Relaxed structures: Fm-3m Cu(111) on Fm-3m Li2Se(111)

3 cells of Cu(111) on 1 of Li2Se(111), with [11-2] along [10-1]; the film is strained by −3.7% and −3.7% in the plane and +2.2% along its normal. The learned potential PET-MAD placed the film on the substrate, for up to three pairs of terminations. DFT then relaxed up to 6 Å on each side of the interface, with the rest of the substrate held and the rest of the film rigid, and the same atoms of each slab alone.

The interface (18 Cu, 12 Li and 6 Se atoms), relaxed in r2SCAN+rVV10:
36
Lattice="4.2101 0 0 -2.105 3.646 0 0 0 44.8" pbc="T T F"
Li 0.002 0.001 6.788
Se 2.106 1.215 7.461
Li 0.004 2.435 8.358
Li 2.104 1.214 10.05
Se -0.003 2.43 10.921
Li 0 0 11.762
Li 0 2.431 13.481
Se 0 0 14.34
Li 2.105 1.215 15.2
Li 0 0 16.919
Se 2.105 1.215 17.778
Li 0 2.431 18.637
Li 2.105 1.215 20.356
Se 0 2.43 21.204
Li 2.104 3.645 22.039
Li -0.001 2.429 23.775
Se 2.104 3.644 24.621
Li 2.103 1.214 25.391
Cu 2.107 3.629 27.313
Cu 0.003 2.414 27.649
Cu 2.107 1.2 27.799
Cu -0.683 1.188 29.745
Cu 1.4 2.437 29.744
Cu -0.723 3.615 29.742
Cu 0.706 1.205 31.837
Cu 2.808 2.416 31.839
Cu 0.7 3.635 31.838
Cu 2.102 1.196 33.947
Cu -0.003 2.411 33.947
Cu 2.102 3.626 33.947
Cu 3.502 1.189 36.025
Cu 1.397 2.404 36.025
Cu -0.708 3.619 36.025
Cu 0.696 1.188 38.108
Cu 2.801 2.404 38.108
Cu 0.696 3.619 38.108

The slab of Fm-3m Li2Se(111) alone (12 Li and 6 Se atoms), relaxed in r2SCAN+rVV10:
18
Lattice="4.2101 0 0 -2.105 3.646 0 0 0 32" pbc="T T F"
Li 0.002 0.001 6.737
Se 2.106 1.215 7.411
Li 0.004 2.435 8.307
Li 2.104 1.214 9.999
Se -0.003 2.43 10.871
Li 0 0 11.712
Li 0 2.431 13.431
Se 0 0 14.29
Li 2.105 1.215 15.15
Li 0 0 16.869
Se 2.105 1.215 17.728
Li 0 2.431 18.587
Li 2.105 1.215 20.306
Se -0.001 2.429 21.151
Li 2.102 3.644 22.016
Li -0.003 2.432 23.706
Se 2.102 3.645 24.603
Li 2.101 1.214 25.262

The strained slab of Fm-3m Cu(111) alone (18 Cu atoms), relaxed in r2SCAN+rVV10:
18
Lattice="4.2101 0 0 -2.105 3.646 0 0 0 24" pbc="T T F"
Cu 2.103 1.198 6.727
Cu -0.002 2.413 6.727
Cu 2.103 3.629 6.727
Cu 3.506 1.198 8.829
Cu 1.401 2.413 8.829
Cu -0.704 3.629 8.829
Cu 0.702 1.202 10.929
Cu 2.807 2.417 10.929
Cu 0.702 3.632 10.929
Cu 2.103 1.197 13.037
Cu -0.002 2.413 13.037
Cu 2.103 3.628 13.037
Cu 3.504 1.19 15.114
Cu 1.399 2.406 15.114
Cu -0.706 3.621 15.114
Cu 0.698 1.19 17.197
Cu 2.803 2.405 17.197
Cu 0.698 3.621 17.197
